Relaxed structures from a DFT study of Ni on Ge's site in Ge (Fd-3m)

They can include metastable forms and reference structures, such as a clean host or a free molecule. Learned potentials proposed many of the starting structures, and made any amorphous part.

A periodic cell (Ge215Ni, net moment 2 μB), relaxed in HSE06:
216
Lattice="-16.9712 0.0001 0 -0.0001 16.9732 0 0 0 -16.9735" pbc="T T T"
Ge -16.265 0.709 -16.268
Ge -10.605 0.71 -16.269
Ge -4.949 0.716 -16.259
Ge -13.435 3.538 -16.27
Ge -7.773 3.541 -16.26
Ge -2.127 3.542 -16.257
Ge -16.272 6.364 -16.26
Ge -10.598 6.366 -16.259
Ge -4.95 6.365 -16.254
Ge -13.436 9.192 -16.27
Ge -7.772 9.188 -16.256
Ge -2.126 9.189 -16.26
Ge -16.266 12.021 -16.269
Ge -10.605 12.021 -16.268
Ge -4.951 12.014 -16.26
Ge -13.435 14.852 -16.268
Ge -7.777 14.852 -16.27
Ge -2.123 14.851 -16.27
Ge -12.021 2.123 -14.855
Ge -0.709 2.123 -14.852
Ge -14.85 4.951 -14.853
Ge -12.021 7.779 -14.853
Ge -14.849 10.607 -14.855
Ge -9.191 10.606 -14.852
Ge -12.02 13.436 -14.854
Ge -6.363 13.437 -14.853
Ge -0.708 13.438 -14.855
Ge -14.851 16.267 -14.854
Ge -9.192 16.266 -14.855
Ge -3.536 16.266 -14.853
Ge -6.363 2.134 -14.836
Ge -9.18 4.952 -14.836
Ge -3.54 4.955 -14.83
Ge -6.359 7.775 -14.829
Ge -0.719 7.778 -14.837
Ge -3.537 10.596 -14.837
Ge -13.435 0.708 -13.439
Ge -7.778 0.708 -13.438
Ge -2.121 0.706 -13.439
Ge -16.263 3.536 -13.439
Ge -10.606 3.537 -13.438
Ge -4.962 3.563 -13.4
Ge -13.435 6.365 -13.438
Ge -7.751 6.353 -13.399
Ge -2.147 6.377 -13.4
Ge -16.264 9.193 -13.438
Ge -10.608 9.194 -13.439
Ge -4.938 9.168 -13.4
Ge -13.436 12.022 -13.439
Ge -7.778 12.024 -13.439
Ge -2.122 12.022 -13.438
Ge -16.265 14.851 -13.439
Ge -10.606 14.852 -13.439
Ge -4.95 14.852 -13.438
Ge -14.849 2.122 -12.025
Ge -9.198 2.117 -12.027
Ge -3.531 2.126 -12.025
Ge -0.712 4.947 -12.025
Ge -12.02 4.952 -12.023
Ge -14.851 7.778 -12.023
Ge -9.188 7.783 -12.025
Ge -12.021 10.608 -12.025
Ge -6.368 10.604 -12.025
Ge -0.702 10.613 -12.027
Ge -14.849 13.438 -12.025
Ge -9.192 13.437 -12.025
Ge -3.537 13.436 -12.023
Ge -12.022 16.265 -12.025
Ge -6.363 16.267 -12.023
Ge -0.708 16.266 -12.025
Ge -6.306 5.007 -11.914
Ge -3.593 7.722 -11.916
Ge -16.262 0.705 -10.612
Ge -10.609 0.705 -10.608
Ge -4.95 0.713 -10.61
Ge -13.435 3.537 -10.61
Ge -7.778 3.536 -10.619
Ge -2.121 3.536 -10.601
Ge -16.27 6.365 -10.61
Ge -10.601 6.365 -10.61
Ni -4.949 6.365 -10.611
Ge -13.435 9.193 -10.61
Ge -7.779 9.194 -10.601
Ge -2.122 9.193 -10.619
Ge -16.262 12.025 -10.608
Ge -10.61 12.025 -10.612
Ge -4.95 12.017 -10.61
Ge -13.436 14.852 -10.61
Ge -7.778 14.852 -10.61
Ge -2.122 14.852 -10.61
Ge -3.594 5.008 -9.307
Ge -6.307 7.721 -9.307
Ge -12.021 2.122 -9.196
Ge -6.368 2.126 -9.196
Ge -0.702 2.117 -9.194
Ge -9.188 4.947 -9.196
Ge -14.851 4.952 -9.198
Ge -12.02 7.778 -9.198
Ge -0.712 7.783 -9.196
Ge -14.85 10.608 -9.196
Ge -9.198 10.614 -9.194
Ge -3.532 10.603 -9.196
Ge -12.022 13.438 -9.195
Ge -6.363 13.436 -9.198
Ge -0.708 13.437 -9.196
Ge -14.849 16.265 -9.195
Ge -9.192 16.266 -9.196
Ge -3.537 16.267 -9.198
Ge -13.436 0.708 -7.781
Ge -7.778 0.706 -7.781
Ge -2.122 0.708 -7.783
Ge -16.264 3.537 -7.783
Ge -10.608 3.536 -7.781
Ge -4.938 3.563 -7.821
Ge -13.435 6.365 -7.783
Ge -7.752 6.377 -7.821
Ge -2.148 6.353 -7.821
Ge -16.263 9.194 -7.781
Ge -10.607 9.193 -7.783
Ge -4.962 9.167 -7.821
Ge -13.435 12.022 -7.781
Ge -7.778 12.022 -7.783
Ge -2.122 12.023 -7.781
Ge -16.265 14.852 -7.781
Ge -10.606 14.851 -7.781
Ge -4.95 14.852 -7.783
Ge -14.849 2.123 -6.365
Ge -9.191 2.124 -6.369
Ge -3.537 2.134 -6.384
Ge -12.021 4.951 -6.367
Ge -6.36 4.955 -6.392
Ge -0.719 4.952 -6.385
Ge -14.85 7.779 -6.367
Ge -9.181 7.778 -6.384
Ge -3.54 7.775 -6.392
Ge -12.022 10.607 -6.365
Ge -6.363 10.596 -6.385
Ge -0.709 10.606 -6.369
Ge -14.851 13.436 -6.366
Ge -9.192 13.438 -6.365
Ge -3.536 13.437 -6.367
Ge -12.02 16.267 -6.366
Ge -6.363 16.266 -6.367
Ge -0.708 16.266 -6.365
Ge -16.266 0.71 -4.952
Ge -10.605 0.709 -4.952
Ge -4.951 0.716 -4.961
Ge -13.436 3.538 -4.95
Ge -7.772 3.542 -4.964
Ge -2.126 3.541 -4.961
Ge -16.272 6.366 -4.961
Ge -10.598 6.364 -4.961
Ge -4.95 6.365 -4.967
Ge -13.435 9.192 -4.95
Ge -7.774 9.189 -4.961
Ge -2.127 9.188 -4.964
Ge -16.266 12.021 -4.952
Ge -10.605 12.021 -4.952
Ge -4.949 12.014 -4.961
Ge -13.436 14.852 -4.953
Ge -7.777 14.851 -4.95
Ge -2.123 14.852 -4.95
Ge -12.019 2.124 -3.536
Ge -6.362 2.128 -3.543
Ge -0.711 2.126 -3.541
Ge -14.855 4.951 -3.54
Ge -9.186 4.953 -3.543
Ge -3.539 4.954 -3.544
Ge -12.016 7.779 -3.54
Ge -6.361 7.776 -3.544
Ge -0.714 7.777 -3.543
Ge -14.852 10.606 -3.537
Ge -9.188 10.604 -3.541
Ge -3.538 10.602 -3.543
Ge -12.021 13.437 -3.538
Ge -6.363 13.432 -3.54
Ge -0.709 13.435 -3.537
Ge -14.85 16.267 -3.538
Ge -9.191 16.268 -3.536
Ge -3.536 16.272 -3.54
Ge -13.435 0.709 -2.124
Ge -7.775 0.713 -2.125
Ge -2.125 0.713 -2.122
Ge -16.269 3.54 -2.122
Ge -10.601 3.539 -2.125
Ge -4.95 3.541 -2.124
Ge -13.435 6.365 -2.124
Ge -7.774 6.365 -2.124
Ge -2.126 6.365 -2.124
Ge -16.269 9.191 -2.125
Ge -10.601 9.191 -2.122
Ge -4.95 9.189 -2.124
Ge -13.435 12.021 -2.123
Ge -7.775 12.017 -2.122
Ge -2.125 12.017 -2.125
Ge -16.265 14.852 -2.124
Ge -10.606 14.852 -2.123
Ge -4.95 14.852 -2.124
Ge -14.852 2.124 -0.711
Ge -9.189 2.126 -0.706
Ge -3.538 2.128 -0.704
Ge -12.015 4.951 -0.707
Ge -6.36 4.954 -0.704
Ge -0.714 4.953 -0.704
Ge -14.855 7.779 -0.707
Ge -9.186 7.777 -0.704
Ge -3.539 7.776 -0.704
Ge -12.019 10.606 -0.711
Ge -6.362 10.602 -0.704
Ge -0.711 10.604 -0.706
Ge -14.85 13.437 -0.709
Ge -9.191 13.435 -0.711
Ge -3.536 13.432 -0.707
Ge -12.021 16.267 -0.709
Ge -6.364 16.272 -0.707
Ge -0.709 16.268 -0.711

A periodic cell (Ge215Ni, charge -2, net moment 2 μB), relaxed in HSE06:
216
Lattice="-16.9712 0.0001 0 -0.0001 16.9732 0 0 0 -16.9735" pbc="T T T"
Ge -16.271 0.714 -16.265
Ge -10.606 0.708 -16.267
Ge -4.956 0.705 -16.27
Ge -13.441 3.538 -16.269
Ge -7.78 3.534 -16.261
Ge -16.261 6.371 -16.27
Ge -10.609 6.359 -16.27
Ge -13.43 9.192 -16.269
Ge -2.12 9.196 -16.261
Ge -16.264 12.022 -16.267
Ge -10.6 12.016 -16.265
Ge -4.944 12.025 -16.27
Ge -7.777 14.846 -16.269
Ge -13.435 14.852 -16.265
Ge -2.123 14.857 -16.269
Ge -2.141 3.556 -16.236
Ge -4.95 6.365 -16.242
Ge -7.758 9.174 -16.236
Ge -12.026 2.123 -14.855
Ge -14.854 4.952 -14.851
Ge -12.016 7.778 -14.851
Ge -0.706 7.773 -14.85
Ge -14.845 10.607 -14.855
Ge -12.017 13.433 -14.854
Ge -6.363 13.432 -14.851
Ge -0.709 13.442 -14.855
Ge -14.854 16.27 -14.854
Ge -9.191 16.261 -14.855
Ge -3.537 16.271 -14.851
Ge -6.357 2.121 -14.85
Ge -0.714 2.128 -14.846
Ge -9.193 4.957 -14.85
Ge -3.55 4.965 -14.795
Ge -6.35 7.765 -14.795
Ge -9.186 10.602 -14.845
Ge -3.542 10.609 -14.85
Ge -13.44 0.709 -13.438
Ge -7.782 0.705 -13.441
Ge -2.134 0.719 -13.428
Ge -16.276 3.548 -13.428
Ge -10.609 3.533 -13.441
Ge -5.007 3.555 -13.398
Ge -7.76 6.308 -13.398
Ge -13.435 6.365 -13.436
Ge -2.14 6.422 -13.398
Ge -16.262 9.198 -13.441
Ge -10.595 9.182 -13.428
Ge -4.893 9.175 -13.398
Ge -13.431 12.021 -13.438
Ge -7.766 12.011 -13.428
Ge -2.118 12.025 -13.441
Ge -10.605 14.847 -13.438
Ge -16.266 14.856 -13.438
Ge -4.95 14.852 -13.436
Ge -14.855 2.127 -12.024
Ge -9.229 2.085 -12.024
Ge -3.54 2.149 -12.02
Ge -12.017 4.952 -12.021
Ge -0.734 4.955 -12.02
Ge -14.854 7.778 -12.021
Ge -9.166 7.775 -12.02
Ge -12.016 10.603 -12.024
Ge -6.359 10.581 -12.02
Ge -0.67 10.645 -12.024
Ge -14.838 13.449 -12.026
Ge -9.188 13.432 -12.024
Ge -3.537 13.433 -12.021
Ge -12.033 16.255 -12.026
Ge -6.363 16.27 -12.021
Ge -0.712 16.272 -12.024
Ge -6.38 4.935 -11.897
Ge -3.519 7.795 -11.898
Ni -4.949 6.365 -10.798
Ge -16.271 0.715 -10.607
Ge -10.63 0.684 -10.609
Ge -4.953 0.722 -10.609
Ge -13.438 3.539 -10.608
Ge -7.829 3.485 -10.623
Ge -2.165 3.58 -10.572
Ge -16.279 6.369 -10.609
Ge -10.592 6.361 -10.609
Ge -13.433 9.191 -10.608
Ge -7.735 9.15 -10.572
Ge -2.07 9.245 -10.623
Ge -16.241 12.046 -10.609
Ge -10.599 12.015 -10.607
Ge -4.946 12.008 -10.609
Ge -7.775 14.849 -10.608
Ge -13.435 14.852 -10.607
Ge -2.125 14.854 -10.608
Ge -3.671 5.086 -9.33
Ge -6.229 7.643 -9.33
Ge -12.023 2.122 -9.193
Ge -6.371 2.135 -9.188
Ge -0.724 2.138 -9.209
Ge -9.18 4.944 -9.188
Ge -14.857 4.956 -9.197
Ge -12.014 7.774 -9.197
Ge -0.72 7.786 -9.188
Ge -14.848 10.608 -9.193
Ge -9.176 10.592 -9.209
Ge -3.529 10.595 -9.188
Ge -12.018 13.433 -9.197
Ge -6.359 13.43 -9.197
Ge -0.708 13.439 -9.193
Ge -14.853 16.27 -9.197
Ge -9.192 16.264 -9.193
Ge -3.541 16.273 -9.197
Ge -13.44 0.71 -7.78
Ge -7.774 0.707 -7.78
Ge -2.125 0.719 -7.783
Ge -16.275 3.54 -7.783
Ge -10.607 3.541 -7.78
Ge -4.918 3.58 -7.831
Ge -2.165 6.333 -7.831
Ge -13.435 6.365 -7.781
Ge -7.735 6.397 -7.831
Ge -4.982 9.15 -7.831
Ge -16.264 9.189 -7.781
Ge -10.596 9.19 -7.783
Ge -13.431 12.02 -7.78
Ge -7.775 12.011 -7.783
Ge -2.126 12.023 -7.781
Ge -10.604 14.847 -7.78
Ge -16.267 14.856 -7.78
Ge -4.95 14.852 -7.781
Ge -14.857 2.127 -6.369
Ge -9.191 2.123 -6.367
Ge -3.554 2.14 -6.388
Ge -12.024 4.949 -6.363
Ge -6.366 4.949 -6.398
Ge -0.726 4.969 -6.388
Ge -14.847 7.781 -6.363
Ge -9.174 7.761 -6.388
Ge -3.534 7.781 -6.398
Ge -12.014 10.603 -6.369
Ge -6.346 10.589 -6.388
Ge -0.709 10.607 -6.367
Ge -14.85 13.437 -6.369
Ge -9.187 13.43 -6.369
Ge -3.534 13.439 -6.363
Ge -12.021 16.266 -6.369
Ge -6.365 16.264 -6.363
Ge -0.713 16.273 -6.369
Ge -16.269 0.712 -4.952
Ge -10.606 0.708 -4.954
Ge -4.948 0.717 -4.96
Ge -7.77 3.545 -4.961
Ge -2.128 3.542 -4.967
Ge -16.273 6.363 -4.96
Ge -10.598 6.367 -4.96
Ge -4.95 6.365 -4.976
Ge -7.772 9.188 -4.967
Ge -2.13 9.185 -4.962
Ge -16.265 12.022 -4.954
Ge -10.602 12.018 -4.952
Ge -4.952 12.013 -4.96
Ge -13.435 14.852 -4.953
Ge -13.442 3.538 -4.949
Ge -13.429 9.192 -4.949
Ge -7.777 14.845 -4.949
Ge -2.123 14.859 -4.95
Ge -12.023 2.122 -3.539
Ge -6.364 2.126 -3.54
Ge -0.716 2.131 -3.543
Ge -14.86 4.954 -3.538
Ge -9.188 4.951 -3.54
Ge -3.541 4.956 -3.546
Ge -12.011 7.776 -3.538
Ge -6.358 7.774 -3.546
Ge -0.712 7.779 -3.54
Ge -14.848 10.608 -3.539
Ge -9.183 10.599 -3.543
Ge -3.536 10.604 -3.54
Ge -12.019 13.435 -3.539
Ge -6.361 13.427 -3.538
Ge -0.708 13.439 -3.539
Ge -14.852 16.268 -3.539
Ge -9.192 16.264 -3.539
Ge -3.539 16.276 -3.538
Ge -13.438 0.709 -2.122
Ge -7.777 0.708 -2.125
Ge -2.126 0.719 -2.12
Ge -16.276 3.541 -2.12
Ge -10.606 3.537 -2.125
Ge -4.95 3.542 -2.121
Ge -13.435 6.365 -2.131
Ge -7.772 6.365 -2.121
Ge -2.127 6.365 -2.121
Ge -16.265 9.193 -2.125
Ge -10.595 9.189 -2.12
Ge -4.949 9.188 -2.121
Ge -13.433 12.021 -2.122
Ge -7.773 12.011 -2.12
Ge -2.122 12.022 -2.125
Ge -10.605 14.849 -2.122
Ge -16.265 14.854 -2.122
Ge -4.95 14.852 -2.131
Ge -14.856 2.125 -0.71
Ge -9.191 2.123 -0.709
Ge -3.538 2.133 -0.696
Ge -12.026 4.951 -0.714
Ge -6.361 4.954 -0.697
Ge -0.719 4.953 -0.696
Ge -14.845 7.779 -0.714
Ge -9.181 7.777 -0.696
Ge -3.539 7.776 -0.697
Ge -12.014 10.605 -0.71
Ge -6.362 10.597 -0.696
Ge -0.709 10.607 -0.709
Ge -14.849 13.437 -0.708
Ge -9.189 13.43 -0.71
Ge -3.536 13.442 -0.714
Ge -12.021 16.266 -0.708
Ge -6.364 16.261 -0.714
Ge -0.71 16.273 -0.71
